Relaxed surfaces of LiMg4GaCd2 (I4/mcm)

Miller indices refer to the conventional cell with roughly a = 11.1 Å, c = 5.3 Å. A slab's termination, or an adsorbate's site, needn't be the most stable one. Unless it was free, the lattice is the bulk crystal's, which may come from another functional.

A (101) slab (12 Cd, 6 Ga, 6 Li and 24 Mg atoms), relaxed in r2SCAN:
48
Lattice="8.2874 0 0 0.8453 8.2441 0 0 0 27.9791" pbc="T T F"
Mg 1.75 4.645 7.486
Cd 6.259 0.655 7.685
Li 7.015 6.06 7.741
Ga 2.132 1.987 7.933
Mg 4.733 3.182 7.995
Mg 1.586 7.746 8.099
Cd 4.052 6.029 8.297
Mg 7.802 2.879 8.788
Mg 3.868 0.344 9.464
Cd 8.713 5.418 10.02
Ga 1.272 1.203 10.344
Li 5.919 5.277 10.268
Mg 2.78 3.637 10.364
Mg 7.836 8.198 10.558
Cd 5.425 2.425 10.89
Mg 2.762 6.74 11.172
Mg 8.089 3.076 11.97
Cd 5.431 7.356 12.275
Mg 3.04 1.586 12.684
Li 4.955 4.548 12.738
Ga 0.461 0.407 12.756
Mg 8.103 6.188 12.943
Cd 2.137 4.362 13.277
Mg 6.118 1.249 13.66
Mg 3.015 6.995 14.32
Cd 6.996 3.882 14.703
Mg 1.03 2.056 15.036
Li 4.177 3.696 15.241
Ga 8.671 7.838 15.223
Mg 6.093 6.658 15.295
Cd 3.702 0.888 15.704
Mg 1.044 5.168 16.009
Mg 6.371 1.504 16.807
Cd 3.707 5.819 17.089
Mg 1.296 0.046 17.421
Mg 6.353 4.607 17.616
Ga 7.86 7.041 17.635
Li 3.214 2.967 17.711
Cd 0.42 2.826 17.959
Mg 5.264 7.9 18.515
Mg 1.33 5.365 19.191
Cd 5.081 2.215 19.683
Mg 7.546 0.499 19.88
Mg 4.4 5.062 19.984
Ga 7 6.257 20.046
Li 2.118 2.184 20.238
Cd 2.873 7.589 20.294
Mg 7.383 3.599 20.493

A (001) slab (16 Cd, 8 Ga, 8 Li and 32 Mg atoms), relaxed in r2SCAN:
64
Lattice="11.1064 0 0 0 11.1064 0 0 0 24.9667" pbc="T T F"
Li 0 5.553 7.091
Ga 0 0 7.186
Mg 8.684 0.809 8.406
Mg 2.422 10.298 8.406
Cd 3.668 1.919 8.463
Mg 0.794 2.465 8.467
Mg 6.363 3.176 8.49
Cd 9.235 3.709 8.517
Mg 3.104 4.757 8.541
Mg 8.002 6.35 8.541
Cd 1.872 7.398 8.517
Mg 4.743 7.93 8.49
Mg 10.312 8.641 8.467
Cd 7.438 9.188 8.463
Li 5.553 0 9.349
Ga 0 0 9.83
Li 0 5.553 9.799
Ga 5.553 5.553 9.783
Cd 7.351 1.787 11.011
Cd 3.755 9.32 11.011
Mg 2.447 0.871 11.124
Mg 8.659 10.235 11.124
Mg 10.23 2.459 11.197
Mg 4.705 3.157 11.154
Cd 1.805 3.749 11.177
Mg 7.957 4.692 11.217
Mg 3.149 6.414 11.217
Cd 9.302 7.357 11.177
Mg 6.402 7.949 11.154
Mg 0.876 8.647 11.197
Li 5.553 0 12.339
Ga 0 0 12.416
Li 0 5.553 12.628
Ga 5.553 5.553 12.551
Mg 8.702 0.861 13.75
Mg 2.404 10.246 13.75
Cd 3.748 1.804 13.79
Mg 0.848 2.396 13.812
Mg 6.429 3.094 13.77
Mg 3.106 4.682 13.842
Mg 8.001 6.424 13.842
Mg 4.677 8.012 13.77
Mg 10.258 8.71 13.812
Cd 7.358 9.302 13.79
Cd 9.308 3.766 13.956
Cd 1.798 7.34 13.956
Ga 5.553 5.553 15.137
Ga 0 0 15.184
Li 5.553 0 15.168
Li 0 5.553 15.617
Mg 2.449 0.796 16.426
Cd 7.425 1.844 16.45
Cd 3.682 9.262 16.45
Mg 8.657 10.31 16.426
Mg 10.296 2.377 16.477
Mg 4.759 3.088 16.5
Cd 1.885 3.634 16.504
Cd 9.222 7.472 16.504
Mg 6.347 8.018 16.5
Mg 0.81 8.73 16.477
Mg 7.975 4.745 16.56
Mg 3.131 6.362 16.56
Ga 5.553 5.553 17.781
Li 5.553 0 17.876

A (211) slab (12 Cd, 6 Ga, 6 Li and 24 Mg atoms), relaxed in r2SCAN:
48
Lattice="8.2874 0 0 -2.5358 10.8761 0 0 0 24.784" pbc="T T F"
Mg 6.124 4.513 7.452
Mg 5.561 7.547 7.536
Mg 0.141 9.337 7.55
Ga -0.13 6.531 7.823
Li 5 0.615 7.892
Cd 2.083 1.398 8.28
Cd 2.924 8.774 8.299
Cd 3.667 5.727 8.741
Mg 5.543 10.411 8.712
Mg 1.117 4.236 8.873
Cd 7.084 2.359 9.1
Li 4.274 2.901 9.452
Ga -1.17 8.189 9.766
Mg 6.471 5.535 10.205
Mg 1.393 7.105 10.239
Mg 0.59 10.342 10.421
Mg 4.399 7.902 10.789
Mg 6.141 0.221 11.057
Mg 0.976 1.879 11.054
Li 3.296 4.564 11.403
Ga -2.06 9.978 11.458
Cd 0.482 4.838 11.88
Cd 3.7 1.828 12.145
Mg 6.366 3.122 12.206
Mg -0.615 7.754 12.578
Cd 2.052 9.048 12.639
Cd 5.269 6.038 12.904
Ga 7.811 0.898 13.326
Li 2.455 6.312 13.381
Mg 4.775 8.997 13.73
Mg -0.39 10.656 13.727
Mg 1.352 2.974 13.995
Mg 5.162 0.534 14.363
Mg 4.358 3.771 14.545
Mg -0.719 5.341 14.579
Ga 6.922 2.687 15.018
Li 1.478 7.975 15.332
Cd -1.332 8.517 15.684
Mg 4.635 6.64 15.911
Cd 2.085 5.149 16.043
Mg 0.208 0.465 16.072
Cd 2.827 2.102 16.485
Cd 3.669 9.478 16.504
Li 0.752 10.261 16.892
Ga 5.881 4.345 16.961
Mg 5.611 1.539 17.234
Mg 0.19 3.329 17.248
Mg -0.373 6.363 17.332

A (110) slab (8 Cd, 4 Ga, 4 Li and 16 Mg atoms), relaxed in r2SCAN with the first 11 atoms held:
32
Lattice="5.2934 0 0 2.6467 7.8534 0 0 0 28.4756" pbc="T T F"
Mg 5.293 1.106 11.821
Mg 5.293 6.748 11.821
Cd 2.647 1.379 13.432
Li 1.323 3.927 13.432
Li 3.97 3.927 13.432
Cd 2.647 6.474 13.432
Mg 5.293 1.106 15.043
Mg 5.293 6.748 15.043
Cd 5.293 3.927 15.98
Mg 2.647 2.316 16.253
Mg 2.647 5.538 16.253
Mg 2.647 0.967 7.259
Mg 2.647 6.886 7.259
Cd 2.647 3.927 7.826
Mg 5.293 2.294 8.339
Mg 5.293 5.559 8.339
Ga 1.323 0 9.56
Ga 3.97 0 9.56
Mg 2.647 2.337 10.553
Mg 2.647 5.516 10.553
Cd 5.293 3.927 10.86
Ga 1.323 0 17.471
Ga 3.97 0 17.471
Mg 5.293 2.343 18.45
Mg 5.293 5.511 18.45
Cd 2.647 3.927 18.664
Mg 2.647 1.195 19.811
Mg 2.647 6.658 19.811
Li 4.025 3.927 21.032
Li 6.562 3.927 21.032
Cd 5.293 1.279 21.32
Cd 5.293 6.574 21.32

A (321) slab (16 Cd, 8 Ga, 8 Li and 32 Mg atoms), relaxed in r2SCAN:
64
Lattice="8.2874 0 0 4.0611 14.7965 0 0 0 24.0228" pbc="T T F"
Li 9.088 14.444 7.32
Ga 7.05 7.239 7.402
Cd 2.126 0.406 7.623
Cd 3.663 4.687 7.552
Mg 8.73 9.499 7.589
Mg 1.221 3.234 7.707
Mg 6.731 12.097 7.651
Mg 9.634 6.408 8.067
Mg 3.605 10.452 8.15
Cd 7.112 1.658 8.256
Mg 6.473 4.638 8.299
Ga 6.129 9.44 8.395
Mg 4.397 7.268 8.527
Mg 3.896 13.564 8.506
Li 4.306 2.055 8.602
Cd 9.539 12.129 8.659
Cd 10.287 8.819 9.934
Ga 5.337 11.598 10.055
Mg 7.143 13.8 10.121
Mg 1.036 1.513 10.283
Li 3.244 3.999 10.279
Cd 8.689 4.637 10.297
Mg 7.631 7.553 10.26
Mg 10.196 14.696 10.558
Mg 7.905 10.654 10.664
Cd 5.33 5.874 11.033
Mg 6.367 2.992 11.118
Mg 4.733 9.022 11.079
Mg 11.001 11.52 11.198
Li 2.526 6.389 11.254
Cd 3.747 1.581 11.422
Ga 4.521 13.749 11.352
Cd 8.601 13.216 12.6
Ga 7.827 1.048 12.671
Mg 1.348 3.277 12.825
Li 9.823 8.407 12.769
Mg 7.615 5.775 12.944
Mg 5.981 11.804 12.905
Cd 7.019 8.923 12.99
Mg 4.444 4.143 13.359
Mg 2.152 0.101 13.465
Cd 3.66 10.159 13.726
Li 9.104 10.798 13.744
Mg 11.313 13.283 13.74
Mg 4.718 7.243 13.763
Mg 5.206 0.997 13.902
Ga 7.011 3.198 13.967
Cd 2.061 5.978 14.089
Cd 2.81 2.667 15.364
Li 8.042 12.741 15.42
Mg 8.453 1.233 15.517
Mg 7.951 7.528 15.496
Ga 6.219 5.357 15.628
Mg 5.875 10.158 15.724
Cd 5.237 13.138 15.767
Mg 8.744 4.344 15.873
Mg 2.714 8.388 15.955
Mg 11.127 11.563 16.315
Mg 5.617 2.699 16.372
Mg 3.618 5.298 16.434
Cd 10.222 14.39 16.4
Cd 8.685 10.11 16.471
Ga 5.298 7.557 16.621
Li 3.26 0.353 16.703

A (112) slab (20 Cd, 10 Ga, 10 Li and 40 Mg atoms), relaxed in r2SCAN:
80
Lattice="8.2874 0 0 0 15.7068 0 0 0 26.9204" pbc="T T F"
Li 5.577 3.927 6.937
Mg 2.77 2.376 7.699
Mg 2.77 5.478 7.699
Cd 2.721 11.78 7.904
Mg 3.858 8.957 8.015
Mg 3.858 14.603 8.015
Ga 1.338 0.055 8.323
Ga 1.338 7.798 8.323
Cd 5.396 1.304 8.408
Cd 5.396 6.55 8.408
Mg 7.045 8.934 8.868
Mg 7.045 14.626 8.868
Mg 8.058 2.266 9.128
Mg 8.058 5.587 9.128
Cd 7.99 11.78 9.201
Li 5.213 11.78 9.275
Li 5.02 3.927 9.547
Mg 1.856 10.074 10.123
Mg 1.856 13.487 10.123
Cd 2.012 3.927 10.206
Mg 3.048 1.103 10.51
Mg 3.048 6.751 10.51
Ga 0.452 0.07 10.891
Ga 0.452 7.783 10.891
Cd 4.611 9.254 10.915
Cd 4.611 14.306 10.915
Mg 6.125 1.095 11.432
Mg 6.125 6.758 11.432
Cd 7.055 3.927 11.616
Mg 7.291 10.128 11.81
Mg 7.291 13.433 11.81
Li 4.179 3.927 12.148
Li 4.142 11.78 12.102
Mg 1.045 2.317 12.629
Mg 1.045 5.536 12.629
Cd 1.288 11.78 12.703
Mg 2.166 8.935 12.993
Mg 2.166 14.626 12.993
Ga 7.865 0.021 13.46
Cd 3.721 1.383 13.46
Cd 3.721 6.47 13.46
Ga 7.865 7.832 13.46
Mg 5.276 8.935 13.927
Mg 5.276 14.626 13.927
Cd 6.155 11.78 14.218
Mg 6.397 2.317 14.292
Mg 6.397 5.536 14.292
Li 3.263 3.927 14.773
Li 3.3 11.78 14.819
Mg 0.151 10.128 15.11
Mg 0.151 13.433 15.11
Cd 0.387 3.927 15.304
Mg 1.317 1.095 15.489
Mg 1.317 6.758 15.489
Ga 6.991 0.07 16.03
Ga 6.991 7.783 16.03
Cd 2.831 9.254 16.005
Cd 2.831 14.306 16.005
Mg 4.394 1.103 16.41
Mg 4.394 6.751 16.41
Cd 5.431 3.927 16.715
Mg 5.586 10.074 16.798
Mg 5.586 13.487 16.798
Li 2.422 3.927 17.374
Li 2.229 11.78 17.645
Cd 7.739 11.78 17.72
Mg 7.671 2.266 17.793
Mg 7.671 5.587 17.793
Mg 0.397 8.934 18.052
Mg 0.397 14.626 18.052
Cd 2.046 1.304 18.512
Cd 2.046 6.55 18.512
Ga 6.104 0.055 18.597
Ga 6.104 7.798 18.597
Mg 3.584 8.957 18.905
Mg 3.584 14.603 18.905
Cd 4.721 11.78 19.016
Mg 4.672 2.376 19.222
Mg 4.672 5.478 19.222
Li 1.865 3.927 19.984

A (411) slab (20 Cd, 10 Ga, 10 Li and 40 Mg atoms), relaxed in r2SCAN:
80
Lattice="11.1678 0 0 1.7592 12.1769 0 0 0 25.396" pbc="T T F"
Li 8.315 0.114 7.136
Ga 8.254 6.882 7.342
Mg 3.786 8.72 7.401
Cd 11.972 9.61 7.435
Mg 5.622 5.862 7.654
Cd 10.384 1.813 7.818
Mg 8.698 4.219 7.761
Mg 6.25 11.343 7.854
Cd 2.837 1.867 7.961
Mg 0.907 4.12 7.984
Mg 9.057 9.523 8.008
Mg 2.915 11.636 8.104
Ga 6.47 8.523 8.206
Cd 2.646 6.312 8.338
Li 5.809 2.214 8.392
Mg 10.874 6.976 8.547
Li 3.904 3.965 9.598
Cd 8.498 12.068 9.596
Ga 4.672 9.949 9.742
Mg 11.446 11.568 9.717
Cd 6.656 4.503 10.048
Mg 2.014 8.778 10.106
Mg 0.776 2.023 10.317
Mg 8.561 2.169 10.316
Cd 10.144 4.681 10.338
Mg 8.151 7.056 10.265
Mg 4.775 7.179 10.298
Mg 3.615 0.434 10.511
Cd 10.126 9.176 10.777
Li 1.814 5.197 10.925
Ga 2.776 11.45 10.976
Mg 7.125 9.894 11.064
Mg 5.851 2.222 11.863
Cd 2.9 2.875 12.114
Li 11.154 6.815 12.073
Ga 10.233 0.705 12.19
Mg 9.39 11.65 12.444
Mg 8.157 4.951 12.626
Cd 2.783 7.403 12.605
Mg 4.786 5.101 12.696
Mg 4.378 9.921 12.7
Cd 6.38 7.619 12.791
Mg 12.174 10.071 12.77
Mg 10.941 3.372 12.952
Ga 8.339 2.14 13.206
Li 9.177 8.206 13.323
Cd 6.264 12.146 13.282
Mg 1.554 0.623 13.533
Mg 2.038 5.127 14.332
Ga 6.387 3.572 14.42
Li 7.349 9.825 14.471
Cd 10.205 5.846 14.619
Mg 3.789 2.411 14.885
Mg 10.011 0.676 15.08
Mg 6.629 0.821 15.079
Mg 4.388 7.843 15.098
Mg 12.18 7.966 15.13
Cd 10.187 10.34 15.058
Mg 7.15 6.243 15.29
Cd 2.507 10.519 15.348
Mg 8.885 3.453 15.679
Ga 4.491 5.073 15.654
Cd 0.666 2.954 15.8
Li 5.26 11.057 15.798
Mg 9.458 8.045 16.849
Li 1.595 0.631 17.004
Cd 6.518 8.71 17.058
Ga 2.694 6.499 17.19
Mg 6.249 3.386 17.292
Cd 4.567 0.978 17.435
Mg 11.275 5.498 17.388
Mg 8.256 10.901 17.412
Mg 2.913 3.679 17.542
Cd 8.188 1.032 17.578
Mg 11.633 10.803 17.635
Mg 3.542 9.16 17.741
Cd 8.359 5.411 17.961
Mg 5.378 6.302 17.995
Ga 12.078 8.14 18.054
Li 10.257 2.731 18.26

A (111) slab (20 Cd, 10 Ga, 10 Li and 40 Mg atoms), relaxed in r2SCAN with the first 27 atoms held:
80
Lattice="12.3033 0 0 -2.2774 12.0907 0 0 0 24.7354" pbc="T T F"
Cd 8.916 1.017 10.961
Cd 3.387 9.185 10.961
Mg 8.336 6.298 11.579
Mg 10.392 8.779 11.579
Cd 4.526 1.348 11.732
Mg 11.531 2.077 11.862
Mg 2.829 6.42 11.862
Li -0.569 5.573 12.059
Ga 5.582 5.573 12.059
Ga -1.708 11.619 12.059
Li 4.444 11.619 12.059
Mg 6.924 3.024 12.256
Mg 1.045 10.772 12.256
Cd 1.626 3.753 12.385
Mg 5.785 8.413 12.538
Mg 7.842 10.894 12.538
Cd 9.538 4.084 13.156
Cd 0.487 8.006 13.156
Mg 2.184 1.197 13.774
Mg 4.241 3.678 13.774
Cd 8.4 8.338 13.927
Mg 8.981 1.319 14.056
Mg 3.102 9.066 14.056
Li 5.582 0.472 14.253
Ga 11.734 0.472 14.253
Ga 4.444 6.517 14.253
Li 10.595 6.517 14.253
Mg 10.66 4.409 7.325
Mg 0.376 6.844 7.325
Li 1.866 3.554 7.391
Ga 7.899 3.633 7.444
Ga 0.627 9.701 7.444
Li 6.79 9.673 7.412
Mg 1.573 0.084 7.533
Mg 5.221 4.483 7.533
Cd 4.47 11.597 7.583
Cd 4.026 1.763 7.776
Mg 9.189 1.201 7.929
Mg 3.256 8.883 7.929
Mg 8.154 6.328 8.102
Mg 10.33 8.951 8.102
Cd 11.858 2.112 8.653
Cd 2.855 6.092 8.653
Mg 6.504 1.86 9.368
Mg 2.111 11.4 9.368
Cd 10.655 6.468 9.59
Mg 5.426 7.15 9.613
Mg 9.017 11.48 9.613
Li 0.613 4.593 9.727
Ga 6.763 4.603 9.842
Cd 7.945 8.715 9.849
Ga -0.536 10.638 9.842
Li 5.785 10.506 9.888
Mg 9.459 3.762 10.056
Mg 0.789 8.144 10.056
Mg 1.921 1.392 10.333
Mg 4 3.9 10.333
Mg 7.197 5.657 14.371
Mg -1.491 10.016 14.371
Cd 5.608 10.653 14.578
Mg -0.356 3.234 14.743
Mg 1.769 5.797 14.743
Cd 6.617 2.972 15.476
Cd 1.04 11.083 15.476
Mg 6.041 8.113 16.087
Mg 8.184 10.698 16.087
Cd 2.193 3.283 16.196
Mg 9.316 3.91 16.251
Mg 0.618 8.258 16.251
Ga 10.499 1.406 16.54
Ga 3.297 7.558 16.54
Mg 0.931 0.683 16.63
Mg 4.514 5.004 16.63
Cd -0.53 5.54 16.63
Li 4.355 1.49 16.704
Mg 7.802 0.628 16.789
Li 9.354 7.546 16.757
Mg 3.562 10.352 16.789
Cd 7.25 5.687 17.346
Cd -1.511 9.959 17.346

A (301) slab (16 Cd, 8 Ga, 8 Li and 32 Mg atoms), relaxed in r2SCAN with the first 22 atoms held:
64
Lattice="11.1064 0 0 5.5532 9.6893 0 0 0 26.5965" pbc="T T F"
Mg 7.972 5.842 11.08
Mg 6.409 8.907 11.316
Cd 1.801 2.15 11.741
Cd 9.305 8.553 11.822
Mg 4.698 1.796 12.247
Mg 3.134 4.861 12.482
Ga 5.553 6.436 12.54
Li 11.106 6.436 12.54
Mg 14.24 8.011 12.597
Mg 10.251 1.387 12.833
Cd 7.355 1.032 13.339
Cd 9.305 4.319 13.258
Mg 6.409 3.965 13.764
Mg 7.972 7.03 13.999
Mg 2.419 0.49 14.114
Ga 5.553 8.605 14.057
Li 11.106 8.605 14.057
Mg 11.962 3.555 14.349
Cd 12.908 6.488 14.774
Cd 3.752 3.201 14.856
Mg 4.698 6.134 15.281
Mg 14.24 9.199 15.516
Cd 3.707 5.687 7.35
Li 5.109 8.602 7.635
Mg 12.009 4.943 7.938
Mg 13.25 8.053 7.925
Ga 11.084 9.666 7.954
Mg 7.924 1.606 8.068
Mg 6.335 4.566 8.266
Cd 9.242 4.343 8.645
Cd 7.43 7.446 8.667
Mg 10.29 7.197 9.217
Li 11.089 1.921 9.293
Mg 3.136 0.415 9.355
Ga 5.458 2.077 9.367
Mg 3.151 3.67 9.517
Mg 4.689 6.699 9.923
Cd 14.836 9.595 10.085
Cd 12.898 6.46 10.383
Mg 11.957 9.352 10.784
Li 11.104 4.208 10.937
Mg 7.981 2.703 10.953
Ga 5.546 4.198 11.009
Ga 11.114 1.153 15.588
Mg 8.679 2.648 15.643
Li 5.556 1.144 15.66
Mg 10.255 5.689 15.812
Cd 9.314 8.581 16.214
Cd 7.376 5.445 16.512
Mg 6.418 8.342 16.674
Mg 2.403 1.681 17.079
Ga 11.202 3.275 17.229
Mg 13.523 4.937 17.241
Li 5.571 3.43 17.304
Mg 11.922 7.844 17.379
Cd 14.783 7.595 17.93
Cd 7.418 1.009 17.951
Mg 10.325 0.786 18.33
Mg 8.736 3.745 18.528
Ga 11.129 5.374 18.643
Mg 4.65 0.408 18.658
Mg 8.962 6.987 18.671
Li 5.997 6.439 18.962
Cd 7.399 9.354 19.246

A (110) slab (16 Cd, 8 Ga, 8 Li and 32 Mg atoms), relaxed in r2SCAN:
64
Lattice="8.2874 0 0 -3.381 10.0323 0 0 0 30.0868" pbc="T T F"
Cd 1.18 0.55 7.321
Cd 6.263 1.958 7.321
Li 3.375 2.655 7.418
Li 0.686 9.886 7.418
Mg 0.264 2.932 8.801
Mg 5.713 4.626 8.783
Mg -1.652 7.915 8.783
Mg 3.797 9.609 8.801
Cd 2.873 3.935 9.755
Cd 1.189 8.605 9.755
Mg 0.432 5.761 10.031
Mg 3.629 6.779 10.031
Mg 2.239 0.75 10.101
Mg 5.203 1.758 10.101
Ga -0.423 1.254 11.01
Ga 7.021 3.735 11.106
Ga -2.113 6.27 11.095
Ga -2.96 8.806 11.106
Mg 1.323 3.235 12.216
Mg 4.429 4.284 12.232
Mg -0.368 8.257 12.232
Mg 2.738 9.305 12.216
Cd 2.031 6.27 12.49
Cd 3.721 1.254 12.569
Mg 1.031 0.348 13.399
Mg 6.411 2.16 13.399
Mg -0.664 5.36 13.412
Mg 4.725 7.18 13.412
Li 3.266 2.51 15.043
Cd 0.425 2.911 15.043
Cd 5.283 4.583 15.043
Li 2.427 5.013 15.043
Li 1.634 7.527 15.043
Cd -1.222 7.957 15.043
Cd 3.636 9.629 15.043
Li 0.795 10.03 15.043
Mg 1.031 0.348 16.687
Mg 6.411 2.16 16.687
Mg -0.664 5.36 16.675
Mg 4.725 7.18 16.675
Cd 3.721 1.254 17.518
Cd 2.031 6.27 17.597
Mg 1.323 3.235 17.871
Mg 4.429 4.284 17.854
Mg -0.368 8.257 17.854
Mg 2.738 9.305 17.871
Ga 7.021 3.735 18.981
Ga -2.113 6.27 18.992
Ga -2.96 8.806 18.981
Ga -0.423 1.254 19.077
Mg 2.239 0.75 19.986
Mg 5.203 1.758 19.986
Mg 0.432 5.761 20.056
Mg 3.629 6.779 20.056
Cd 2.873 3.935 20.331
Cd 1.189 8.605 20.331
Mg 0.264 2.932 21.285
Mg 5.713 4.626 21.304
Mg -1.652 7.915 21.304
Mg 3.797 9.609 21.285
Li 3.375 2.655 22.669
Li 0.686 9.886 22.669
Cd 1.18 0.55 22.766
Cd 6.263 1.958 22.766
